Relaxed structures from a DFT study of atomic H adsorbed on bare anatase TiO2(101)

They can include metastable forms and reference structures, such as a clean host or a free molecule. Learned potentials proposed many of the starting structures, and made any amorphous part.

A slab (HO96Ti48, net moment 1 μB), relaxed in r2SCAN+rVV10 with the first 36 atoms held:
145
Lattice="11.3252 0 0 0 10.2475 0 0 0 30" pbc="T T F"
O 3.773 1.525 5
O 7.548 1.525 5
O 11.323 1.525 5
O 1.885 6.649 5
O 5.661 6.649 5
O 9.436 6.649 5
O 1.886 3.627 5.66
O 5.661 3.627 5.66
O 9.436 3.627 5.66
O 3.773 8.751 5.66
O 7.548 8.751 5.66
O 11.323 8.751 5.66
Ti 3.774 3.12 5.878
Ti 7.549 3.12 5.878
Ti 11.324 3.12 5.878
Ti 1.886 8.243 5.878
Ti 5.661 8.243 5.878
Ti 9.436 8.243 5.878
Ti 3.773 0.345 6.408
Ti 7.548 0.345 6.408
Ti 11.323 0.345 6.408
O 3.773 5.083 6.402
O 7.548 5.083 6.402
O 11.323 5.083 6.402
Ti 1.885 5.469 6.408
Ti 5.66 5.469 6.408
Ti 9.435 5.469 6.408
O 1.886 10.207 6.402
O 5.661 10.207 6.402
O 9.436 10.207 6.402
O 3.773 2.171 7.378
O 7.549 2.171 7.378
O 11.324 2.171 7.378
O 1.886 7.295 7.378
O 5.661 7.295 7.378
O 9.436 7.295 7.378
O 11.323 10.163 8.45
O 1.885 5.037 8.452
O 5.66 5.038 8.453
O 9.435 5.037 8.454
O 3.775 10.163 8.451
O 7.549 10.163 8.452
Ti 3.777 1.664 9.317
Ti 7.548 1.662 9.319
Ti 11.318 1.664 9.317
Ti 1.887 6.796 9.306
Ti 5.663 6.787 9.319
Ti 9.435 6.786 9.319
O 1.885 2.062 9.379
O 5.661 2.06 9.381
O 9.435 2.061 9.381
O 0 7.182 9.382
O 3.774 7.182 9.383
O 7.549 7.183 9.384
O 3.773 3.563 9.938
O 7.548 3.563 9.94
O 11.323 3.562 9.941
O 1.886 8.687 9.93
O 5.661 8.687 9.935
O 9.437 8.687 9.934
Ti 1.885 3.933 9.98
Ti 5.662 3.944 9.991
Ti 9.434 3.945 9.993
Ti 3.776 9.067 9.987
Ti 7.549 9.068 9.991
Ti 11.322 9.066 9.985
O 11.322 0.6 10.849
O 1.886 5.726 10.85
O 3.772 0.603 10.851
O 7.548 0.602 10.851
O 5.664 5.723 10.853
O 9.437 5.724 10.854
O 1.889 3.513 11.966
O 5.656 3.511 11.966
O 9.432 3.514 11.967
O 0.001 8.636 11.956
O 3.773 8.639 11.955
O 7.55 8.64 11.96
Ti 3.786 0.174 12.797
Ti 7.548 0.172 12.803
Ti 11.306 0.17 12.795
Ti 1.889 5.327 12.752
Ti 5.666 5.298 12.801
Ti 9.437 5.297 12.803
O 9.433 0.548 12.879
O 1.884 0.554 12.878
O 5.66 0.552 12.877
O 0.003 5.668 12.885
O 3.774 5.672 12.88
O 7.551 5.663 12.894
O 7.548 2.055 13.433
O 11.319 2.054 13.423
O 1.888 7.181 13.427
O 5.665 7.18 13.416
O 9.438 7.179 13.42
O 3.77 2.048 13.454
Ti 1.88 2.42 13.455
Ti 5.663 2.455 13.486
Ti 9.431 2.458 13.489
Ti 3.781 7.574 13.471
Ti 7.551 7.575 13.48
Ti 11.321 7.574 13.474
O 1.898 4.211 14.375
O 5.652 4.195 14.374
O 9.451 4.194 14.376
O 3.783 9.321 14.356
O 7.551 9.319 14.364
O 11.313 9.318 14.358
O 5.681 1.94 15.439
O 9.438 1.936 15.442
O 1.828 1.958 15.446
O 3.802 7.069 15.422
O 7.553 7.064 15.431
O 11.307 7.064 15.431
Ti 1.897 3.865 16.229
Ti 5.674 3.773 16.372
Ti 9.439 3.767 16.382
O 3.77 4.143 16.449
O 7.551 4.139 16.439
Ti 3.807 8.898 16.358
Ti 7.552 8.892 16.374
Ti 11.293 8.88 16.362
O 1.885 9.302 16.358
O 5.664 9.275 16.415
O 9.443 9.277 16.422
O 0.023 4.122 16.468
Ti 1.864 0.904 16.863
Ti 5.668 1.004 16.94
Ti 9.425 1.007 16.948
Ti 3.797 6.139 16.928
Ti 7.555 6.125 16.934
Ti 11.316 6.124 16.937
O 3.762 0.492 17.135
O 7.548 0.492 17.147
O 1.895 5.63 17.091
O 5.666 5.619 17.136
O 9.444 5.615 17.131
O 0.014 0.502 17.157
O 5.616 2.588 17.818
O 9.435 2.59 17.818
O 0.015 7.719 17.8
O 3.764 7.73 17.794
O 7.554 7.718 17.803
O 2.023 2.574 17.9
H 2.856 2.708 18.37

A slab (HO96Ti48, net moment 1 μB), relaxed in r2SCAN+rVV10 with the first 36 atoms held:
145
Lattice="11.3252 0 0 0 10.2475 0 0 0 30" pbc="T T F"
O 3.773 1.525 5
O 7.548 1.525 5
O 11.323 1.525 5
O 1.885 6.649 5
O 5.661 6.649 5
O 9.436 6.649 5
O 1.886 3.627 5.66
O 5.661 3.627 5.66
O 9.436 3.627 5.66
O 3.773 8.751 5.66
O 7.548 8.751 5.66
O 11.323 8.751 5.66
Ti 3.774 3.12 5.878
Ti 7.549 3.12 5.878
Ti 11.324 3.12 5.878
Ti 1.886 8.243 5.878
Ti 5.661 8.243 5.878
Ti 9.436 8.243 5.878
Ti 3.773 0.345 6.408
Ti 7.548 0.345 6.408
Ti 11.323 0.345 6.408
O 3.773 5.083 6.402
O 7.548 5.083 6.402
O 11.323 5.083 6.402
Ti 1.885 5.469 6.408
Ti 5.66 5.469 6.408
Ti 9.435 5.469 6.408
O 1.886 10.207 6.402
O 5.661 10.207 6.402
O 9.436 10.207 6.402
O 3.773 2.171 7.378
O 7.549 2.171 7.378
O 11.324 2.171 7.378
O 1.886 7.295 7.378
O 5.661 7.295 7.378
O 9.436 7.295 7.378
O 3.772 10.162 8.45
O 1.884 5.037 8.454
O 5.659 5.037 8.451
O 9.435 5.038 8.453
O 7.548 10.163 8.451
O 11.323 10.163 8.452
Ti 3.766 1.664 9.317
Ti 7.551 1.664 9.317
Ti 11.322 1.662 9.319
Ti 1.883 6.786 9.319
Ti 5.66 6.796 9.306
Ti 9.437 6.787 9.318
O 1.884 2.061 9.381
O 5.659 2.062 9.378
O 9.435 2.06 9.381
O 3.773 7.182 9.382
O 7.547 7.182 9.383
O 11.323 7.183 9.384
O 3.771 3.562 9.941
O 7.547 3.563 9.938
O 11.321 3.563 9.94
O 1.885 8.687 9.934
O 5.66 8.687 9.93
O 9.435 8.687 9.934
Ti 1.882 3.945 9.993
Ti 5.659 3.933 9.979
Ti 9.436 3.944 9.991
Ti 3.77 9.066 9.986
Ti 7.55 9.067 9.987
Ti 11.323 9.068 9.991
O 3.77 0.6 10.85
O 5.659 5.726 10.85
O 7.545 0.603 10.851
O 11.322 0.602 10.852
O 1.885 5.724 10.854
O 9.438 5.723 10.853
O 1.879 3.514 11.967
O 5.661 3.513 11.966
O 9.429 3.512 11.966
O 3.774 8.637 11.956
O 7.546 8.64 11.955
O 11.323 8.64 11.96
Ti 3.753 0.171 12.795
Ti 7.559 0.174 12.797
Ti 11.321 0.172 12.803
Ti 1.884 5.297 12.803
Ti 5.661 5.328 12.751
Ti 9.438 5.299 12.8
O 1.881 0.548 12.88
O 5.656 0.555 12.878
O 9.433 0.552 12.877
O 3.776 5.668 12.886
O 7.546 5.672 12.88
O 11.323 5.664 12.894
O 3.766 2.054 13.423
O 11.32 2.055 13.434
O 1.885 7.179 13.42
O 5.66 7.181 13.427
O 9.437 7.181 13.417
O 7.543 2.048 13.454
Ti 5.653 2.42 13.454
Ti 1.878 2.458 13.489
Ti 9.436 2.456 13.487
Ti 3.768 7.575 13.475
Ti 7.553 7.574 13.471
Ti 11.324 7.575 13.48
O 1.897 4.194 14.376
O 5.67 4.212 14.375
O 9.425 4.196 14.374
O 3.76 9.319 14.358
O 7.554 9.322 14.356
O 11.322 9.319 14.364
O 1.884 1.937 15.442
O 9.453 1.941 15.44
O 5.599 1.959 15.446
O -0.001 7.065 15.432
O 3.754 7.065 15.432
O 7.573 7.069 15.423
Ti 5.668 3.866 16.228
Ti 1.885 3.768 16.382
Ti 9.445 3.774 16.372
O 7.542 4.144 16.448
O 11.323 4.141 16.439
Ti 3.74 8.881 16.363
Ti 7.579 8.899 16.358
Ti 11.324 8.893 16.375
O 1.889 9.278 16.422
O 5.656 9.304 16.359
O 9.435 9.277 16.415
O 3.794 4.123 16.468
Ti 5.636 0.906 16.863
Ti 1.872 1.008 16.949
Ti 9.44 1.004 16.94
Ti 0.001 6.126 16.934
Ti 3.763 6.125 16.938
Ti 7.568 6.14 16.928
O 7.533 0.494 17.134
O 11.319 0.493 17.148
O 1.89 5.616 17.132
O 5.666 5.63 17.092
O 9.438 5.62 17.137
O 3.785 0.503 17.157
O 1.881 2.591 17.818
O 9.388 2.589 17.819
O 0 7.719 17.803
O 3.786 7.72 17.801
O 7.535 7.731 17.794
O 5.796 2.575 17.901
H 6.631 2.709 18.366

A slab (HO96Ti48, net moment 1 μB), relaxed in r2SCAN+rVV10 with the first 36 atoms held:
145
Lattice="11.3252 0 0 0 10.2475 0 0 0 30" pbc="T T F"
O 3.773 1.525 5
O 7.548 1.525 5
O 11.323 1.525 5
O 1.885 6.649 5
O 5.661 6.649 5
O 9.436 6.649 5
O 1.886 3.627 5.66
O 5.661 3.627 5.66
O 9.436 3.627 5.66
O 3.773 8.751 5.66
O 7.548 8.751 5.66
O 11.323 8.751 5.66
Ti 3.774 3.12 5.878
Ti 7.549 3.12 5.878
Ti 11.324 3.12 5.878
Ti 1.886 8.243 5.878
Ti 5.661 8.243 5.878
Ti 9.436 8.243 5.878
Ti 3.773 0.345 6.408
Ti 7.548 0.345 6.408
Ti 11.323 0.345 6.408
O 3.773 5.083 6.402
O 7.548 5.083 6.402
O 11.323 5.083 6.402
Ti 1.885 5.469 6.408
Ti 5.66 5.469 6.408
Ti 9.435 5.469 6.408
O 1.886 10.207 6.402
O 5.661 10.207 6.402
O 9.436 10.207 6.402
O 3.773 2.171 7.378
O 7.549 2.171 7.378
O 11.324 2.171 7.378
O 1.886 7.295 7.378
O 5.661 7.295 7.378
O 9.436 7.295 7.378
O 3.774 10.163 8.45
O 1.886 5.037 8.451
O 5.661 5.037 8.454
O 9.436 5.038 8.453
O 7.548 10.163 8.452
O 11.322 10.163 8.451
Ti 3.779 1.664 9.317
Ti 7.549 1.662 9.319
Ti 11.319 1.664 9.317
Ti 1.885 6.796 9.306
Ti 5.662 6.786 9.319
Ti 9.433 6.787 9.318
O 1.886 2.061 9.379
O 5.661 2.061 9.381
O 9.436 2.06 9.381
O 3.772 7.181 9.382
O 7.548 7.182 9.384
O 11.323 7.182 9.383
O 3.774 3.562 9.941
O 7.549 3.563 9.94
O 11.323 3.563 9.938
O 1.885 8.687 9.93
O 5.66 8.687 9.934
O 9.435 8.687 9.934
Ti 1.886 3.933 9.98
Ti 5.663 3.945 9.993
Ti 9.434 3.944 9.991
Ti 3.775 9.066 9.985
Ti 7.547 9.067 9.991
Ti 11.321 9.067 9.986
O 3.775 0.6 10.849
O 1.885 5.726 10.85
O -0.001 0.603 10.851
O 7.548 0.602 10.851
O 5.659 5.724 10.854
O 9.432 5.723 10.853
O 1.883 3.513 11.966
O 5.665 3.514 11.966
O 9.44 3.511 11.966
O -0.001 8.639 11.955
O 3.77 8.636 11.956
O 7.547 8.639 11.96
Ti 3.791 0.17 12.795
Ti 7.548 0.172 12.802
Ti 11.311 0.174 12.797
Ti 1.882 5.327 12.751
Ti 5.66 5.297 12.803
Ti 9.431 5.298 12.8
O 5.663 0.548 12.879
O 1.888 0.554 12.878
O 9.436 0.552 12.877
O 3.768 5.668 12.886
O 7.546 5.663 12.894
O 11.322 5.671 12.88
O 3.778 2.054 13.422
O 7.549 2.055 13.433
O 1.883 7.181 13.427
O 5.659 7.179 13.42
O 9.432 7.18 13.416
O 0.001 2.048 13.454
Ti 1.891 2.42 13.454
Ti 5.666 2.458 13.489
Ti 9.433 2.455 13.486
Ti 3.775 7.574 13.474
Ti 7.545 7.575 13.479
Ti 11.315 7.574 13.471
O 1.874 4.211 14.375
O 5.646 4.194 14.376
O 9.444 4.195 14.374
O 3.784 9.318 14.358
O 7.546 9.319 14.364
O 11.314 9.321 14.356
O 5.658 1.936 15.442
O 9.416 1.94 15.439
O 1.944 1.958 15.445
O 3.789 7.064 15.431
O 7.544 7.064 15.431
O 11.295 7.068 15.422
Ti 1.874 3.865 16.228
Ti 5.657 3.767 16.381
Ti 9.422 3.773 16.372
O 0.001 4.143 16.448
O 7.545 4.14 16.439
Ti 3.803 8.88 16.362
Ti 7.544 8.892 16.374
Ti 11.289 8.898 16.358
O 1.886 9.302 16.357
O 5.654 9.277 16.422
O 9.433 9.276 16.415
O 3.748 4.122 16.468
Ti 1.907 0.904 16.862
Ti 5.671 1.007 16.948
Ti 9.428 1.004 16.939
Ti 3.78 6.124 16.937
Ti 7.541 6.125 16.934
Ti 11.299 6.139 16.928
O 0.01 0.493 17.134
O 7.548 0.493 17.146
O 1.876 5.629 17.091
O 5.652 5.615 17.131
O 9.43 5.619 17.136
O 3.757 0.501 17.157
O 5.661 2.59 17.818
O 9.48 2.588 17.818
O 0.007 7.73 17.794
O 3.757 7.719 17.8
O 7.543 7.718 17.803
O 1.748 2.574 17.899
H 0.915 2.708 18.369
